Relaxed point defects in LaO2 (C2/m)

Each is one defect in a periodic cell, named by the atoms that it adds and removes. Nearby atoms may have rearranged, and its site needn't be the most stable one. Unless it was free, the lattice is the bulk crystal's, which may come from another functional.

One interstitial H atom (HLa12O24, net moment 1 μB), relaxed in r2SCAN with the lattice free:
37
Lattice="-4.4516 -2.04 6.7307 0.0022 8.161 0.0016 -14.8343 -12.2437 6.796" pbc="T T T"
O -1.155 0.031 0.928
O -1.17 4.091 0.89
La -2.28 2.056 1.516
La -2.229 6.146 1.504
O -3.354 -0.002 2.908
O -3.329 4.121 2.895
H -7.479 -2.013 3.461
O -4.426 4.026 3.827
O -7.966 -6.105 3.869
O -4.453 0.095 3.862
O -8.392 -1.999 4.01
La -5.568 -2.01 5.132
La -9.068 -4.025 5.188
La -5.607 2.055 5.181
La -9.1 -0.019 5.254
O -6.644 -4.042 5.742
O -10.216 -6.094 5.838
O -6.706 0.005 5.782
O -10.3 -2.028 5.955
O -8.923 -4.059 7.545
O -12.549 -6.077 7.731
O -9.03 0.019 7.687
O -12.598 -2.044 7.763
La -13.64 -8.139 8.336
La -10.163 -6.041 8.288
La -10.185 -2.079 8.333
La -13.688 -4.065 8.352
O -10.795 -4.076 9.511
O -14.777 -6.16 9.648
O -14.808 -10.119 9.69
O -11.288 0.024 9.652
O -15.921 -10.193 10.621
O -15.889 -6.084 10.607
La -16.999 -12.224 12.009
La -16.966 -8.136 11.999
O -18.074 -10.172 12.625
O -18.095 -6.108 12.579

F in place of one O atom (FLa18O35, charge +1), relaxed in r2SCAN:
54
Lattice="5.8886 4.1262 6.6308 4.3272 -6.1893 -6.6146 4.3272 6.1893 -6.6146" pbc="T T T"
O 8.771 2.07 -10.393
O 7.648 -2.012 -9.41
O 7.648 2.02 -9.406
La 6.47 0.004 -8.174
La 10.038 2.162 -8.183
La 6.58 4.128 -8.152
F 8.911 0.004 -7.578
O 5.493 -2.049 -7.53
O 5.477 2.053 -7.545
O 8.916 4.128 -7.533
O 9.94 2.021 -5.75
O 6.574 -4.105 -5.699
O 6.621 0.008 -5.746
O 6.557 4.118 -5.708
O 13.376 4.125 -5.674
La 5.49 -2.049 -5.087
La 5.486 2.059 -5.101
La 12.297 2.062 -5.077
La 8.873 4.123 -5.087
La 5.488 6.196 -5.084
La 8.898 0.005 -4.989
O 7.85 -2.055 -3.772
O 4.444 0.008 -3.804
O 7.844 2.065 -3.779
O 4.442 4.12 -3.784
O 11.22 4.109 -3.803
O 7.798 6.186 -3.759
O 6.71 -2.035 -2.812
O 3.309 0.01 -2.831
O 10.112 0.005 -2.795
O 6.707 2.043 -2.815
O 10.104 4.128 -2.807
O 6.671 6.197 -2.775
La 5.708 4.039 -1.567
La 9.085 -2.055 -1.492
La 5.657 0.001 -1.515
La 9.06 2.044 -1.497
La 2.266 2.07 -1.523
La 9.04 6.207 -1.521
O 1.192 0.004 -0.917
O 7.981 -0.005 -0.888
O 4.597 2.064 -0.916
O 7.983 4.114 -0.918
O 7.981 8.273 -0.908
O 5.627 0.001 0.939
O 9.049 2.072 0.939
O 5.612 4.183 0.866
O 9.041 6.197 0.921
La 7.967 0.002 1.549
La 4.565 2.071 1.538
La 7.964 4.135 1.538
O 6.916 2.076 2.828
O 6.917 6.196 2.845
O 5.783 2.072 3.803

F in place of one O atom (FLa18O35, charge -1), loosely relaxed in r2SCAN:
54
Lattice="5.8886 4.1262 6.6308 4.3272 -6.1893 -6.6146 4.3272 6.1893 -6.6146" pbc="T T T"
O 8.806 2.039 -10.362
O 7.631 -2.042 -9.408
O 7.649 2.053 -9.414
La 6.526 0.02 -8.1
La 6.563 4.12 -8.134
La 9.923 2.071 -8.035
O 5.492 -2.059 -7.516
O 5.431 2.07 -7.542
O 8.88 4.157 -7.523
O 8.736 0.004 -7.358
O 6.552 -4.097 -5.705
O 6.544 4.096 -5.707
O 13.417 4.105 -5.678
O 6.486 0.016 -5.616
O 9.987 2.05 -5.648
La 5.49 -2.072 -5.056
La 5.44 2.081 -5.086
La 12.306 2.076 -5.063
La 8.908 4.231 -5.065
La 8.844 0.004 -5.012
La 5.643 6.189 -4.993
O 8.017 6.186 -4.176
O 7.842 -2.099 -3.758
O 4.4 0.005 -3.791
O 7.827 2.101 -3.771
O 4.453 4.141 -3.753
O 11.252 4.153 -3.761
O 6.701 -2.083 -2.788
O 3.27 -0.004 -2.812
O 10.142 -0.004 -2.787
O 6.685 2.093 -2.802
O 10.105 4.13 -2.801
F 6.443 6.186 -2.335
La 5.708 -0.003 -1.561
La 8.967 6.198 -1.619
La 9.1 -2.081 -1.49
La 2.245 2.056 -1.508
La 9.066 2.084 -1.529
La 5.577 4.119 -1.422
O 8.081 -0.004 -0.972
O 1.214 -0.01 -0.869
O 4.558 2.023 -0.904
O 7.952 4.131 -0.913
O 7.962 8.254 -0.907
O 5.856 -0.003 0.77
O 9.055 2.072 0.929
O 9.009 6.205 0.901
O 5.645 4.148 0.961
La 8.048 -0.029 1.519
La 7.962 4.139 1.538
La 4.586 1.947 1.553
O 6.93 2.028 2.839
O 6.942 6.195 2.842
O 5.799 2.075 3.818

F in place of one O atom (FLa18O35, charge -3), loosely relaxed in r2SCAN:
54
Lattice="5.8886 4.1262 6.6308 4.3272 -6.1893 -6.6146 4.3272 6.1893 -6.6146" pbc="T T T"
O 8.764 2.072 -10.417
O 7.671 -1.992 -9.443
O 7.658 2.008 -9.404
La 6.498 -0.038 -8.162
La 10.102 2.142 -8.247
La 6.571 4.118 -8.159
O 5.631 2.033 -7.679
O 5.432 -2.035 -7.575
F 8.924 0.033 -7.559
O 8.894 4.076 -7.551
O 10.226 2.023 -5.947
O 6.635 -0.041 -5.755
O 6.581 4.11 -5.72
O 13.4 4.166 -5.673
O 6.415 -4.1 -5.59
La 12.474 1.918 -5.186
La 5.445 -2.034 -5.143
La 8.958 3.978 -5.114
La 5.493 6.192 -5.096
La 5.788 1.998 -4.919
La 9.208 0.089 -4.806
O 8.185 2.043 -4.173
O 7.816 -2.049 -3.776
O 4.427 -0.012 -3.799
O 4.478 4.107 -3.804
O 11.259 4.054 -3.82
O 7.762 6.167 -3.764
O 6.67 -1.983 -2.816
O 3.278 -0.006 -2.839
O 10.136 4.114 -2.827
O 6.621 6.168 -2.79
O 9.755 0.01 -2.449
O 6.382 2.028 -2.391
La 1.968 2.099 -1.75
La 8.786 1.962 -1.645
La 9.159 6.162 -1.595
La 9.001 -1.936 -1.488
La 5.614 3.947 -1.506
La 5.48 0.127 -1.424
O 8.085 8.219 -1.053
O 1.166 0.002 -0.927
O 7.957 4.183 -0.95
O 4.223 2.094 -0.758
O 7.704 -0.038 -0.697
O 9.396 6.163 0.727
O 9.02 2.036 0.903
O 5.651 4.102 0.899
O 5.516 0.059 1.056
La 8.047 4.225 1.464
La 7.901 0.03 1.594
La 4.445 2.112 1.575
O 7.281 6.21 2.432
O 6.957 2.112 2.822
O 5.809 2.101 3.788

F in place of one O atom (FLa18O35, charge -2, atomic moments summing to 0.9 μB), loosely relaxed in r2SCAN:
54
Lattice="5.8886 4.1262 6.6308 4.3272 -6.1893 -6.6146 4.3272 6.1893 -6.6146" pbc="T T T"
O 8.773 2.073 -10.416
O 7.603 -2.023 -9.431
O 7.646 2.034 -9.427
La 6.18 0.027 -8.454
La 9.994 2.11 -8.165
La 6.619 4.099 -8.124
O 5.434 2.087 -7.578
O 12.282 2.142 -7.551
O 5.469 -2.063 -7.55
F 8.642 0.026 -7.48
O 8.944 4.14 -7.504
O 13.676 4.11 -5.85
O 6.576 -4.102 -5.706
O 6.526 0.015 -5.678
O 9.941 1.967 -5.746
O 6.603 4.09 -5.7
La 5.485 -2.032 -5.116
La 5.47 2.064 -5.142
La 12.347 2.147 -5.137
La 8.809 0.035 -4.968
La 5.662 6.153 -5.006
La 9.11 4.16 -4.909
O 11.505 4.121 -4.245
O 8.049 6.188 -3.979
O 7.815 -2.072 -3.776
O 4.447 0.017 -3.807
O 11.238 0.04 -3.77
O 7.813 2.07 -3.767
O 4.409 4.105 -3.796
O 6.664 -2.065 -2.822
O 3.323 0.002 -2.817
O 10.096 0.037 -2.799
O 6.667 2.103 -2.808
O 6.413 6.18 -2.526
O 9.787 4.127 -2.392
La 8.876 6.106 -1.573
La 9.171 -2.072 -1.548
La 5.668 -0.017 -1.53
La 2.248 2.077 -1.531
La 8.978 2.151 -1.465
La 5.573 4.128 -1.511
O 8.004 -0.058 -0.963
O 1.318 -0.007 -0.995
O 4.564 2.049 -0.909
O 7.708 4.089 -0.712
O 5.752 0.034 0.84
O 9.023 6.154 0.91
O 9.058 2.116 0.952
O 5.496 4.212 0.972
La 8.068 -0.106 1.472
La 4.582 2.016 1.55
La 7.904 4.148 1.599
O 6.933 2.039 2.833
O 5.793 2.069 3.804

F in place of one O atom (FLa18O35, atomic moments summing to 0.9 μB), loosely relaxed in r2SCAN:
54
Lattice="5.8886 4.1262 6.6308 4.3272 -6.1893 -6.6146 4.3272 6.1893 -6.6146" pbc="T T T"
O 8.764 2.05 -10.417
O 7.622 -2.052 -9.446
O 7.626 2.054 -9.445
La 6.567 4.129 -8.158
La 6.544 -0.005 -8.139
La 9.942 2.045 -8.126
O 5.468 2.069 -7.557
O 5.486 -2.077 -7.525
O 8.802 0 -7.455
O 8.901 4.122 -7.543
O 6.563 -4.126 -5.688
O 6.505 0.009 -5.675
O 9.992 2.037 -5.709
O 6.556 4.123 -5.702
O 13.399 4.117 -5.692
La 5.469 -2.065 -5.084
La 8.859 0.004 -5.071
La 12.309 2.043 -5.09
La 5.457 2.072 -5.086
La 8.893 4.085 -5.109
La 5.523 6.184 -5.101
O 8.265 6.19 -4.069
O 7.83 -2.061 -3.788
O 4.416 0.002 -3.795
O 7.83 2.063 -3.79
O 4.437 4.132 -3.798
O 11.245 4.118 -3.802
O 6.694 -2.064 -2.818
O 3.281 0.006 -2.823
O 10.11 -0.004 -2.804
O 6.691 2.071 -2.823
O 10.116 4.082 -2.825
F 6.463 6.189 -2.657
La 5.66 0.005 -1.552
La 9.064 6.198 -1.602
La 9.056 -2.073 -1.516
La 2.241 2.066 -1.534
La 9.048 2.064 -1.524
La 5.613 4.142 -1.509
O 7.967 4.156 -0.952
O 1.178 0.003 -0.905
O 7.986 -0.009 -0.918
O 4.571 2.066 -0.915
O 7.963 8.228 -0.946
O 5.68 0 0.88
O 9.031 2.075 0.914
O 5.657 4.161 0.908
O 9.043 6.19 0.893
La 7.982 -0.002 1.537
La 4.577 2.107 1.516
La 7.967 4.148 1.518
O 6.925 2.066 2.815
O 6.916 6.189 2.836
O 5.803 2.118 3.799

F in place of one O atom (FLa18O35, charge +1), relaxed in HSE06:
54
Lattice="5.8886 4.1262 6.6308 4.3272 -6.1893 -6.6146 4.3272 6.1893 -6.6146" pbc="T T T"
O 8.733 2.044 -10.389
O 7.623 -2.07 -9.451
O 7.63 2.069 -9.419
La 6.543 -0.024 -8.133
La 9.966 2.033 -8.138
La 6.558 4.146 -8.129
O 5.477 2.078 -7.558
O 5.467 -2.091 -7.495
O 8.847 -0.004 -7.521
O 8.905 4.112 -7.497
O 6.527 0.005 -5.708
O 9.997 1.987 -5.726
O 6.553 4.119 -5.67
O 13.374 4.129 -5.663
O 6.555 -4.124 -5.644
La 5.452 -2.048 -5.085
La 8.864 0 -5.092
La 12.305 2.033 -5.086
La 5.451 2.052 -5.104
La 8.856 3.919 -5.074
La 5.457 6.184 -5.105
O 8.911 6.189 -4.374
O 7.804 -2.004 -3.764
O 4.411 0.005 -3.76
O 7.805 2.005 -3.77
O 4.42 4.13 -3.782
O 11.204 4.092 -3.77
O 11.212 -0.001 -3.734
O 6.686 -2.041 -2.819
O 3.286 0.011 -2.818
O 10.085 0.001 -2.791
O 6.682 2.047 -2.833
O 10.109 4.027 -2.793
F 6.7 6.187 -2.809
La 5.584 0.008 -1.552
La 9.098 6.191 -1.577
La 9.023 -2.045 -1.472
La 9.02 2.044 -1.481
La 2.224 2.069 -1.506
La 5.638 4.152 -1.531
O 1.155 0.012 -0.862
O 4.574 2.085 -0.874
O 7.97 4.144 -0.938
O 7.969 8.235 -0.935
O 7.84 -0.004 -0.795
O 9.023 2.064 0.946
O 5.666 4.203 0.89
O 9.053 6.183 0.88
O 5.537 0.002 1.115
La 4.527 2.27 1.543
La 7.959 4.154 1.524
La 8.005 0.002 1.621
O 6.887 2.089 2.856
O 5.79 2.168 3.83

F in place of one O atom (FLa18O35, atomic moments summing to 0.9 μB), loosely relaxed in HSE06:
54
Lattice="5.8886 4.1262 6.6308 4.3272 -6.1893 -6.6146 4.3272 6.1893 -6.6146" pbc="T T T"
O 8.756 2.056 -10.377
O 7.634 -2.053 -9.427
O 7.636 2.059 -9.426
La 6.547 -0.004 -8.101
La 9.943 2.044 -8.088
La 6.572 4.136 -8.122
O 5.485 -2.074 -7.494
O 5.473 2.074 -7.523
O 8.899 4.12 -7.51
O 8.802 -0.004 -7.417
O 6.568 -4.128 -5.667
O 6.52 0.004 -5.652
O 9.99 2.03 -5.681
O 6.565 4.125 -5.673
O 13.396 4.118 -5.679
La 5.468 -2.063 -5.067
La 12.309 2.05 -5.072
La 5.468 2.064 -5.067
La 8.912 4.092 -5.087
La 5.502 6.187 -5.084
La 8.86 0 -5.042
O 8.26 6.189 -4.022
O 7.821 -2.066 -3.756
O 4.41 -0.002 -3.753
O 7.826 2.063 -3.753
O 4.431 4.127 -3.759
O 11.244 4.111 -3.755
O 6.701 -2.064 -2.806
O 3.29 0.007 -2.804
O 10.12 0.002 -2.787
O 6.703 2.074 -2.807
O 10.131 4.087 -2.798
F 6.443 6.192 -2.64
La 9.055 -2.07 -1.495
La 5.653 0.008 -1.508
La 2.239 2.066 -1.5
La 9.05 2.069 -1.492
La 5.618 4.145 -1.473
La 9.069 6.195 -1.545
O 1.169 0.007 -0.872
O 7.983 -0.004 -0.886
O 4.564 2.079 -0.886
O 7.964 4.152 -0.913
O 7.963 8.232 -0.914
O 5.689 0.001 0.909
O 9.037 2.073 0.936
O 5.66 4.161 0.932
O 9.055 6.193 0.925
La 4.585 2.1 1.531
La 7.972 4.149 1.543
La 7.982 -0.003 1.56
O 6.923 2.07 2.857
O 6.912 6.192 2.876
O 5.815 2.113 3.819

F in place of one O atom (FLa18O35, charge -1), loosely relaxed in HSE06:
54
Lattice="5.8886 4.1262 6.6308 4.3272 -6.1893 -6.6146 4.3272 6.1893 -6.6146" pbc="T T T"
O 8.792 2.041 -10.355
O 7.635 -2.041 -9.423
O 7.655 2.052 -9.424
La 6.527 0.022 -8.094
La 6.562 4.128 -8.123
La 9.918 2.074 -8.032
O 5.494 -2.056 -7.51
O 5.437 2.073 -7.542
O 8.876 4.158 -7.516
O 8.729 0.009 -7.355
O 6.553 -4.112 -5.693
O 9.999 2.045 -5.659
O 6.551 4.096 -5.706
O 13.413 4.102 -5.68
O 6.488 0.016 -5.626
La 5.49 -2.073 -5.062
La 5.442 2.083 -5.093
La 12.307 2.068 -5.079
La 8.908 4.244 -5.065
La 8.847 0.009 -5.031
La 5.647 6.178 -5.008
O 8.057 6.19 -4.152
O 4.395 0.005 -3.779
O 7.819 2.086 -3.753
O 7.83 -2.088 -3.742
O 4.439 4.133 -3.747
O 11.245 4.151 -3.749
O 6.703 -2.072 -2.797
O 3.28 0 -2.824
O 10.151 -0.001 -2.799
O 6.69 2.079 -2.812
O 10.118 4.124 -2.809
F 6.393 6.192 -2.37
La 5.714 -0.004 -1.551
La 8.977 6.193 -1.607
La 9.098 -2.083 -1.485
La 2.24 2.051 -1.493
La 9.062 2.081 -1.517
La 5.576 4.128 -1.424
O 8.08 -0.01 -0.962
O 1.205 -0.008 -0.863
O 4.555 2.029 -0.901
O 7.949 4.141 -0.916
O 7.957 8.247 -0.914
O 5.861 -0.007 0.765
O 9.058 2.074 0.925
O 5.656 4.154 0.949
O 9.016 6.201 0.903
La 8.049 -0.023 1.511
La 4.588 1.934 1.548
La 7.961 4.143 1.531
O 6.918 2.025 2.858
O 6.935 6.196 2.856
O 5.805 2.079 3.816

One La vacancy (La23O48, net moment 3 μB), relaxed in r2SCAN:
71
Lattice="4.3272 6.1893 -6.6146 -4.3272 6.1893 6.6146 9.2939 -18.5678 6.6362" pbc="T T T"
O 4.345 4.095 -3.754
O 3.341 4.125 -2.865
La 5.666 0 -1.558
La 2.203 1.999 -1.455
La 2.196 6.189 -1.526
O 4.617 -2.095 -0.968
O 4.617 2.095 -0.968
O 1.163 4.175 -0.971
O 1.163 8.203 -0.971
O 7.977 -4.159 -0.908
O 2.358 -2.286 0.847
O 2.358 2.286 0.847
O 5.647 -4.133 0.908
O 5.607 0 0.889
O 2.251 6.189 0.88
O 9.068 -6.189 0.972
La 11.324 -10.341 1.45
La 4.569 -6.189 1.528
La 4.535 -2.081 1.486
La 4.535 2.081 1.486
La 1.192 4.135 1.483
La 1.192 8.243 1.483
La 7.977 -8.257 1.571
La 7.977 -4.122 1.571
O 10.29 -12.379 2.843
O 6.889 -10.326 2.83
O 10.315 -8.301 2.846
O 6.901 -6.189 2.824
O 3.516 -4.168 2.834
O 6.889 -2.052 2.83
O 3.516 4.168 2.834
O 0.141 6.189 2.816
O 3.489 0 2.919
O 0.018 2.094 2.861
O 2.434 0 3.719
O -0.986 2.065 3.749
O 9.157 -12.379 3.799
O 5.749 -10.36 3.776
O 9.177 -8.307 3.792
O 5.766 -6.189 3.777
O 2.38 -4.092 3.781
O 5.749 -2.018 3.776
O 2.38 4.092 3.781
O -0.982 6.189 3.784
La 8.134 -14.426 5.086
La 8.134 -10.331 5.086
La 4.725 -8.256 5.063
La 8.143 -6.189 5.116
La 4.725 -4.122 5.063
La 1.363 -2.072 5.134
La 1.363 2.072 5.134
La 4.804 0 5.178
La -2.124 4.19 5.159
O -3.177 6.189 5.388
O 7.025 -8.31 5.648
O 7.025 -4.068 5.648
O 3.647 -6.189 5.678
O 3.65 -2.031 5.706
O 0.253 0 5.657
O 7.067 -12.379 5.753
O 7.784 -6.189 7.425
O 8.141 -14.451 7.548
O 8.141 -10.306 7.548
O 4.673 -8.254 7.509
O 4.673 -4.124 7.509
O 1.32 -2.056 7.522
La 6.997 -8.226 8.064
La 3.607 -6.189 8.13
La 7.078 -12.379 8.22
O 5.988 -10.267 9.461
O 4.85 -10.26 10.407
